Relaxed point defects in BaSr3Ti4O12 (I4mm)

Each is one defect in a periodic cell, named by the atoms that it adds and removes. Nearby atoms may have rearranged, and its site needn't be the most stable one. Unless it was free, the lattice is the bulk crystal's, which may come from another functional.

Ga in place of one Sr atom (Ba4GaO48Sr11Ti16, charge +1), loosely relaxed in r2SCAN:
80
Lattice="-7.8444 7.8444 0 7.8444 7.8444 0 0 7.8444 -7.9273" pbc="T T T"
O 2.1 17.647 -7.852
O -5.758 17.706 -7.866
O 5.72 17.714 -7.87
Sr 0.034 19.668 -7.924
O -1.923 13.653 -7.827
O 1.892 13.66 -7.84
O 5.87 13.734 -7.837
O -5.899 13.751 -7.831
O -2.124 17.666 -7.845
O -0.019 9.645 -6.044
Ti -2.044 9.71 -6.046
Ti 2.045 9.722 -6.032
O 3.849 13.582 -5.964
Ti -5.804 13.677 -5.962
Ti 5.911 13.668 -5.961
Ti -1.928 17.631 -5.965
O -0.009 17.588 -5.952
Ti 1.97 17.638 -5.965
O -3.905 13.598 -5.95
Ti -1.852 13.744 -5.918
Ti 1.949 13.731 -5.933
O -2.125 15.712 -5.907
O 2.098 15.712 -5.893
O -1.885 19.606 -5.888
O 1.85 19.607 -5.908
O -0.035 5.95 -5.83
O 2.075 7.863 -5.816
O -3.886 9.93 -5.784
O 3.86 9.922 -5.786
O -0.012 14.006 -5.811
O 5.718 15.706 -5.849
O -1.524 11.772 -5.724
O 1.496 11.775 -5.734
Ga -0.008 11.007 -4.695
Sr 0.019 7.753 -3.953
Sr -7.814 11.761 -3.964
O -2.025 5.914 -3.905
O 1.977 5.881 -3.909
O -1.52 9.963 -3.889
O 1.491 9.984 -3.885
Ba -3.837 11.791 -3.926
Ba 3.868 11.79 -3.927
O 2.018 13.843 -3.877
O -2.033 13.856 -3.879
Sr 3.916 15.639 -3.921
Sr -3.871 15.654 -3.927
Sr 0.035 15.672 -3.911
O -1.898 17.617 -3.921
O 1.863 17.638 -3.921
O 3.834 9.744 -2.091
O -3.902 9.753 -2.073
O -0.027 5.808 -1.999
Ti -1.943 5.873 -2.015
Ti 1.994 5.87 -2.015
O -1.929 7.885 -1.979
O 1.882 7.872 -2.002
Ti -5.803 9.792 -2.041
Ti 1.94 9.839 -1.965
Ti 5.921 9.795 -2.042
Ti -1.837 9.853 -1.955
Ti -1.886 13.71 -2.022
Ti 1.96 13.706 -2.024
O -0.036 2.032 -1.889
O 1.98 3.92 -1.922
O -3.926 5.966 -1.854
O 3.88 5.953 -1.865
O -5.902 7.88 -1.914
O 5.851 7.873 -1.89
O 5.807 11.768 -1.926
O -0.01 13.734 -1.93
O -2.047 11.804 -1.817
O 2.02 11.807 -1.803
O -0.015 9.914 -1.64
Sr 0.02 3.919 -0.08
Sr -3.859 7.812 -0.044
Ba 0.007 7.825 -0.006
Sr 3.906 7.798 -0.048
Sr -3.881 11.8 -0.039
Sr 3.916 11.81 -0.047
Ba 0.012 15.665 -0.012

Ga in place of one Sr atom (Ba4GaO48Sr11Ti16, atomic moments summing to 0.7 μB), loosely relaxed in r2SCAN:
80
Lattice="-7.8444 7.8444 0 7.8444 7.8444 0 0 7.8444 -7.9273" pbc="T T T"
Ba 0.016 7.847 -7.914
Ba 0.015 15.671 -7.915
O -1.931 9.876 -7.835
O 1.909 9.896 -7.838
O -1.93 13.642 -7.834
O 1.907 13.622 -7.838
O 5.907 13.667 -7.838
O -1.937 17.695 -7.838
O 1.924 17.711 -7.835
O 1.923 21.495 -7.833
Ti -1.979 9.753 -5.967
Ti 2.026 9.76 -5.969
O -3.918 9.87 -5.953
O 3.907 9.875 -5.962
O 3.906 13.644 -5.959
Ti -5.867 13.695 -5.974
Ti 5.933 13.695 -5.973
Ti -1.979 13.768 -5.967
Ti 2.026 13.761 -5.969
Ti -1.912 17.67 -5.973
Ti 1.977 17.67 -5.975
O -3.919 13.648 -5.949
O -5.822 15.688 -5.925
O -2.036 15.675 -5.917
O 2.023 15.675 -5.926
O 5.81 15.689 -5.916
O -0.006 5.934 -5.81
O -5.984 11.759 -5.818
O -1.768 11.759 -5.772
O 1.75 11.759 -5.757
O 5.97 11.759 -5.836
O -0.006 17.583 -5.81
O -0.009 9.816 -5.746
O -0.01 13.701 -5.744
Ga -0.001 11.761 -4.823
O -2.011 5.947 -3.9
O 1.991 5.955 -3.897
Sr -3.902 7.837 -3.935
Sr 3.943 7.838 -3.934
Sr 0.03 7.866 -3.95
O -5.853 9.717 -3.898
O -2.054 9.671 -3.881
O 2.046 9.662 -3.884
O 5.833 9.726 -3.9
Sr -7.818 11.76 -3.939
Ba -3.88 11.759 -3.937
Ba 3.914 11.759 -3.938
O -2.054 13.847 -3.88
O 2.046 13.855 -3.883
Sr 0.03 15.654 -3.949
O 1.915 3.913 -1.964
Ti -1.941 5.897 -2.018
O -0.016 5.871 -1.986
Ti 2.01 5.893 -2.008
Ti -5.834 9.781 -2.01
Ti -1.888 9.825 -2.043
Ti 1.969 9.82 -2.041
Ti 5.904 9.778 -2.018
O 7.828 9.799 -1.986
Ti -1.888 13.695 -2.042
Ti 1.969 13.7 -2.04
O -1.948 3.914 -1.945
O -5.846 7.843 -1.856
O -2.017 7.833 -1.865
O 1.997 7.829 -1.855
O 5.826 7.839 -1.865
O -0.003 9.752 -1.937
O -1.99 11.759 -1.869
O 1.982 11.758 -1.883
O -0.003 13.767 -1.934
O -3.93 5.876 -1.843
O 3.905 5.867 -1.843
O -3.939 9.803 -1.846
O 3.914 9.796 -1.846
Sr 0.017 3.915 -0.14
Sr 0.029 11.759 -0.097
Sr 3.936 11.76 -0.056
Sr -3.898 7.842 -0.041
Sr 3.946 7.835 -0.041
Sr -3.884 11.76 -0.048

Ga in place of one Sr atom (Ba8GaO96Sr23Ti32, charge -1), relaxed in r2SCAN:
160
Lattice="7.8444 7.8444 -7.9273 7.8444 7.8444 7.9273 7.8444 -7.8444 -7.9273" pbc="T T T"
O 13.697 -0.008 -13.828
O 15.672 1.945 -13.824
Sr 11.786 -0.001 -11.898
Sr 15.71 0.026 -11.906
Ba 11.802 3.924 -11.878
Ba 19.601 3.924 -11.878
O 13.734 -1.927 -11.828
O 13.677 1.868 -11.831
Ti 13.787 1.985 -9.962
Ti 9.832 -1.956 -9.932
O 9.811 -0.001 -9.87
O 13.689 -0.007 -9.85
Ti 9.844 1.963 -9.93
O 9.783 3.922 -9.858
O 9.782 -3.922 -9.845
O 11.75 -1.954 -9.829
O 11.745 1.944 -9.822
O 15.678 1.936 -9.819
O 13.679 3.922 -9.788
O 17.68 3.922 -9.796
O 11.745 5.9 -9.823
O 15.677 5.908 -9.819
O 19.599 5.905 -9.823
Sr 15.713 3.924 -7.971
O 9.815 -5.858 -7.867
Sr 7.867 -3.921 -7.935
O 9.814 -1.986 -7.867
Ba 7.852 0.009 -7.919
Sr 11.799 0.011 -7.943
O 9.804 1.999 -7.863
O 13.689 1.972 -7.853
O 17.661 1.978 -7.853
Sr 7.863 3.924 -7.937
Sr 11.789 3.924 -7.938
O 9.804 5.845 -7.863
O 13.689 5.873 -7.853
O 17.661 5.866 -7.853
Ba 7.852 7.838 -7.919
Ba 15.697 7.85 -7.906
Ti 5.92 -5.872 -5.968
Ti 5.917 -1.965 -5.97
Ti 9.843 -1.951 -5.978
Ti 5.91 1.964 -5.966
Ti 9.834 1.967 -5.967
Ti 13.756 1.968 -5.974
Ti 5.91 5.886 -5.966
Ti 9.835 5.884 -5.967
Ti 13.756 5.88 -5.974
Ti 17.678 5.883 -5.974
O 9.777 -3.922 -5.916
O 7.827 -1.949 -5.892
O 11.752 -1.944 -5.907
O 5.854 0.007 -5.9
O 9.811 0.003 -5.899
O 13.701 -0.003 -5.878
O 11.749 1.942 -5.892
O 7.83 1.966 -5.863
O 15.673 1.967 -5.86
O 5.9 3.922 -5.898
O 9.765 3.922 -5.889
O 13.74 3.922 -5.905
O 17.612 3.922 -5.899
O 7.83 5.877 -5.864
O 11.75 5.902 -5.892
O 15.673 5.877 -5.861
O 19.596 5.901 -5.891
O 9.813 7.841 -5.9
O 13.701 7.848 -5.878
O 17.647 7.846 -5.874
O 11.753 9.789 -5.908
O 15.671 9.819 -5.857
O 19.59 9.778 -5.904
Ga 7.959 -3.898 -4.188
Sr 3.941 0.005 -3.97
Sr 7.865 -0.018 -3.978
Sr 11.79 0.004 -3.967
Sr 7.864 3.924 -3.964
Sr 15.708 3.923 -3.972
Sr 11.79 7.845 -3.967
Sr 15.709 7.848 -3.97
O 5.834 -1.868 -3.904
O 9.821 -1.882 -3.902
O 13.724 -1.938 -3.902
O 5.889 1.926 -3.901
O 9.772 1.927 -3.901
O 13.736 1.938 -3.894
O 17.612 1.943 -3.894
Ba 3.933 3.924 -3.947
Ba 11.774 3.924 -3.946
O 9.771 5.916 -3.901
O 13.737 5.905 -3.894
O 17.611 5.9 -3.895
O 9.825 9.723 -3.902
O 13.723 9.782 -3.901
O 17.621 9.787 -3.9
Ti 1.999 -1.959 -2.003
Ti 5.942 -1.979 -2.033
Ti 9.822 -1.969 -2.024
Ti 1.988 1.96 -2.004
Ti 5.915 1.952 -2.005
Ti 9.832 1.954 -2.003
Ti 13.757 1.961 -2.001
Ti 5.915 5.896 -2.006
Ti 9.832 5.897 -2.003
Ti 13.757 5.886 -2.002
Ti 9.821 9.822 -2.026
Ti 13.751 9.808 -2.005
O 1.967 0.001 -1.943
O 5.844 0.006 -1.923
O 9.823 0.007 -1.927
O 13.698 0 -1.943
O 3.906 1.954 -1.902
O 7.83 1.982 -1.934
O 11.752 1.954 -1.903
O 15.674 1.987 -1.926
O 5.887 3.922 -1.921
O 9.776 3.921 -1.931
O 13.729 3.922 -1.904
O 7.83 5.86 -1.932
O 11.752 5.889 -1.903
O 15.674 5.858 -1.925
O 9.823 7.837 -1.926
O 13.699 7.845 -1.943
O 11.756 9.784 -1.894
O 15.67 9.833 -1.94
O 13.721 11.767 -1.925
O 15.67 13.7 -1.939
Sr 3.954 -0.006 -0.015
Sr 11.786 -0.003 -0.009
Sr 3.953 3.924 -0.018
Sr 7.866 3.923 -0.013
Sr 11.785 3.923 -0.013
Ba 7.853 7.842 0.02
Sr 11.785 7.852 -0.01
Sr 11.786 11.768 -0.014
O 5.855 1.99 0.067
O 9.805 1.999 0.066
O 13.686 1.963 0.058
O 9.805 5.845 0.066
O 5.855 5.854 0.067
O 13.687 5.882 0.059
O 13.699 9.835 0.063
O 13.698 13.698 0.063
Ti 1.996 1.961 1.95
Ti 5.912 1.967 1.964
Ti 9.842 1.964 1.963
O 5.891 3.922 2.027
O 9.775 3.922 2.036
O 13.696 3.922 1.96
Ti 5.912 5.881 1.964
Ti 9.842 5.883 1.963
O 11.747 5.911 2.024
Ti 9.834 9.81 1.953
O 11.752 9.787 2.036
O 7.827 5.87 2.069
O 9.803 7.843 2.054
Sr 7.868 3.923 3.962
O 9.776 5.902 4.028
Sr 7.864 7.844 3.958
Ti 5.907 5.884 5.922

Ga in place of one Sr atom (Ba4GaO48Sr11Ti16, charge +1), loosely relaxed in HSE06:
80
Lattice="-7.8444 7.8444 0 7.8444 7.8444 0 0 7.8444 -7.9273" pbc="T T T"
O 2.084 9.857 -7.851
O 5.71 17.699 -7.855
O -5.9 13.747 -7.813
O -1.931 13.664 -7.805
O 1.892 13.663 -7.823
O 5.862 13.741 -7.822
O -2.123 17.664 -7.825
O 2.092 17.654 -7.832
Ti -2.048 9.696 -6.056
O -0.028 9.638 -6.039
Ti 2.054 9.709 -6.042
Ti -5.783 13.671 -5.979
Ti 1.961 13.733 -5.959
Ti 5.925 13.659 -5.98
Ti -1.916 17.628 -5.983
Ti 1.983 17.636 -5.984
O 5.942 11.767 -5.882
O -3.916 13.605 -5.931
O 3.832 13.588 -5.944
Ti -1.831 13.747 -5.937
O -2.117 15.718 -5.892
O 2.082 15.716 -5.884
O -0.017 17.599 -5.94
O 1.857 19.608 -5.897
O -0.049 5.941 -5.834
O 2.065 7.862 -5.815
O -3.89 9.924 -5.777
O 3.848 9.913 -5.779
O -0.021 14.006 -5.815
O 5.716 15.707 -5.844
O -1.534 11.773 -5.723
O 1.498 11.776 -5.735
Ga -0.008 11.014 -4.714
Sr 0.025 7.757 -3.974
Sr -7.806 11.756 -3.976
O -2.024 5.912 -3.889
O 1.964 5.88 -3.894
O -1.522 9.971 -3.871
O 1.484 9.989 -3.868
Ba -3.836 11.787 -3.926
Ba 3.879 11.78 -3.932
O -2.025 13.845 -3.862
O 2.011 13.835 -3.86
Sr 3.913 15.634 -3.928
Sr -3.86 15.651 -3.938
Sr 0.048 15.68 -3.931
O -1.906 17.624 -3.902
O 1.868 17.64 -3.903
Ti -5.787 9.788 -2.058
O -3.912 9.766 -2.059
O 3.811 9.751 -2.085
Ti 5.939 9.792 -2.058
O -0.04 5.817 -1.987
Ti -1.932 5.868 -2.039
Ti 2.003 5.866 -2.041
O -1.93 7.893 -1.974
O 1.872 7.876 -1.993
Ti 1.946 9.837 -1.987
Ti -1.814 9.855 -1.972
Ti -1.868 13.707 -2.038
Ti 1.973 13.706 -2.04
O -0.049 2.026 -1.883
O 1.969 3.924 -1.916
O 3.865 5.949 -1.869
O -3.933 5.963 -1.856
O -5.902 7.884 -1.91
O 5.843 7.877 -1.891
O 5.803 11.772 -1.914
O -0.017 13.745 -1.915
O -2.04 11.809 -1.817
O 2.011 11.811 -1.804
O -0.025 9.908 -1.625
Sr 0.025 3.917 -0.09
Sr -3.847 7.807 -0.062
Sr 3.908 7.791 -0.072
Sr -3.873 11.801 -0.055
Sr 3.924 11.815 -0.071
Ba 0.013 7.821 -0.004
Sr 0.042 11.824 -0.003
Ba 0.018 15.669 -0.013

Ga in place of one Sr atom (Ba4GaO48Sr11Ti16, atomic moments summing to 0.7 μB), relaxed in HSE06:
80
Lattice="-7.8444 7.8444 0 7.8444 7.8444 0 0 7.8444 -7.9273" pbc="T T T"
Ba -7.827 15.691 -7.919
Ba 0.018 15.672 -7.919
O -1.943 9.864 -7.821
O 1.908 9.884 -7.824
O 1.909 13.634 -7.824
O -5.919 13.654 -7.814
O -1.944 13.653 -7.82
O 5.903 13.666 -7.818
O -1.942 17.696 -7.819
O 1.924 17.708 -7.814
Ti -1.968 9.746 -5.986
Ti 2.032 9.752 -5.99
Ti -5.851 13.692 -5.991
Ti 5.95 13.692 -5.989
Ti -1.969 13.773 -5.986
Ti 2.033 13.767 -5.99
Ti -1.895 17.673 -5.989
Ti 1.993 17.673 -5.991
O -3.925 9.867 -5.937
O 3.893 9.87 -5.948
O -3.925 13.649 -5.937
O 3.894 13.646 -5.948
O -5.835 15.687 -5.911
O -2.036 15.673 -5.907
O 2.01 15.674 -5.912
O 5.809 15.688 -5.907
O -0.014 5.929 -5.805
O -5.98 11.759 -5.817
O -1.782 11.759 -5.772
O 1.744 11.759 -5.759
O 5.962 11.759 -5.83
O -0.014 17.589 -5.804
O -0.023 9.804 -5.742
O -0.023 13.714 -5.741
Ga -0.004 11.761 -4.819
Sr 0.038 7.865 -3.965
Ba 3.911 11.759 -3.951
Sr 0.038 15.654 -3.965
O -2.011 5.945 -3.883
O 1.984 5.95 -3.879
Sr -3.894 7.836 -3.948
O -5.861 9.723 -3.879
O -2.055 9.674 -3.861
O 2.044 9.665 -3.868
O 5.834 9.727 -3.883
Sr -7.81 11.761 -3.948
Ba -3.872 11.759 -3.935
O -2.056 13.844 -3.861
O 2.045 13.852 -3.867
Sr -3.894 15.684 -3.948
Ti -1.873 9.826 -2.058
Ti 1.985 9.82 -2.058
Ti -1.873 13.695 -2.058
Ti 1.986 13.701 -2.058
O 1.915 3.914 -1.954
Ti -1.93 5.9 -2.039
O -0.029 5.869 -1.973
Ti 2.022 5.896 -2.027
Ti -5.822 9.78 -2.027
Ti 5.915 9.776 -2.039
O 7.815 9.802 -1.975
O -1.962 3.914 -1.936
O -5.856 7.845 -1.859
O -2.016 7.83 -1.864
O 1.989 7.827 -1.858
O 5.828 7.842 -1.864
O -0.009 9.75 -1.921
O -1.992 11.759 -1.864
O 1.986 11.759 -1.88
O -0.008 13.765 -1.922
O -3.938 5.88 -1.842
O 3.892 5.87 -1.842
O -3.952 9.803 -1.842
O 3.906 9.794 -1.842
Sr 0.019 3.915 -0.157
Sr -3.891 7.841 -0.059
Sr 3.953 7.836 -0.059
Sr -3.883 11.759 -0.063
Sr 0.04 11.76 -0.118
Sr 3.945 11.759 -0.078

Ga in place of one Sr atom (Ba4GaO48Sr11Ti16, charge -1), relaxed in HSE06:
80
Lattice="-7.8444 7.8444 0 7.8444 7.8444 0 0 7.8444 -7.9273" pbc="T T T"
Ba -7.825 15.685 -7.915
Ba 0.019 15.681 -7.918
O -1.987 9.807 -7.847
O 1.947 9.841 -7.844
O -5.89 13.682 -7.837
O -1.997 13.71 -7.846
O 1.955 13.672 -7.844
O 5.855 13.697 -7.838
O -1.979 17.664 -7.838
O 1.944 17.677 -7.836
Ti -1.901 9.813 -5.982
Ti 2.02 9.804 -5.992
Ti -5.823 13.724 -5.991
Ti -1.903 13.711 -5.982
Ti 2.023 13.726 -5.991
Ti 5.941 13.72 -5.99
Ti -1.904 17.648 -5.99
Ti 2.02 17.652 -5.993
O -0.029 5.873 -5.853
O -2.011 7.829 -5.877
O 1.952 7.835 -5.876
O -0.032 9.773 -5.88
O 3.893 9.789 -5.916
O -5.939 11.755 -5.857
O -2.003 11.757 -5.947
O 1.911 11.755 -5.875
O 5.889 11.757 -5.877
O -3.956 13.736 -5.9
O -0.034 13.736 -5.887
O 3.893 13.724 -5.906
O -2.01 15.684 -5.878
O 1.952 15.674 -5.877
O 3.888 17.622 -5.911
O -0.03 17.638 -5.838
Ga 0.131 11.776 -4.182
Sr -3.879 7.838 -3.987
Sr 0.04 7.864 -3.995
Sr -7.804 11.764 -3.979
Ba -3.88 11.761 -3.956
Ba 3.935 11.76 -3.951
Sr -3.878 15.686 -3.987
Sr 0.039 15.662 -3.994
O -1.97 5.905 -3.879
O 1.931 5.91 -3.879
O -2.021 9.713 -3.886
O 1.99 9.715 -3.879
O -5.9 9.758 -3.878
O 5.862 9.764 -3.879
O -2.013 13.802 -3.884
O 1.979 13.798 -3.879
Ti -1.876 9.824 -2.052
Ti -1.877 13.701 -2.051
Ti -1.909 5.892 -2.023
Ti 2.022 5.893 -2.022
Ti -5.822 9.793 -2.022
Ti 2.005 9.814 -2.04
Ti 5.934 9.786 -2.022
Ti 2.006 13.717 -2.038
O -0.031 1.962 -1.946
O -1.97 3.912 -1.896
O 1.914 3.91 -1.921
O -3.948 5.884 -1.889
O -0.03 5.859 -1.933
O 3.889 5.875 -1.89
O -5.872 7.838 -1.898
O -2.016 7.834 -1.907
O 1.972 7.828 -1.899
O 5.828 7.835 -1.905
O -3.955 9.796 -1.881
O -0.022 9.768 -1.91
O 3.896 9.785 -1.879
O 1.977 11.756 -1.864
O -0.022 13.745 -1.897
O -2.009 11.758 -1.848
Sr 0.047 11.762 -0.07
Sr -3.878 3.915 -0.037
Sr 0.036 3.916 -0.038
Sr -3.874 7.839 -0.033
Sr 3.971 7.842 -0.033
Sr -3.877 11.761 -0.035
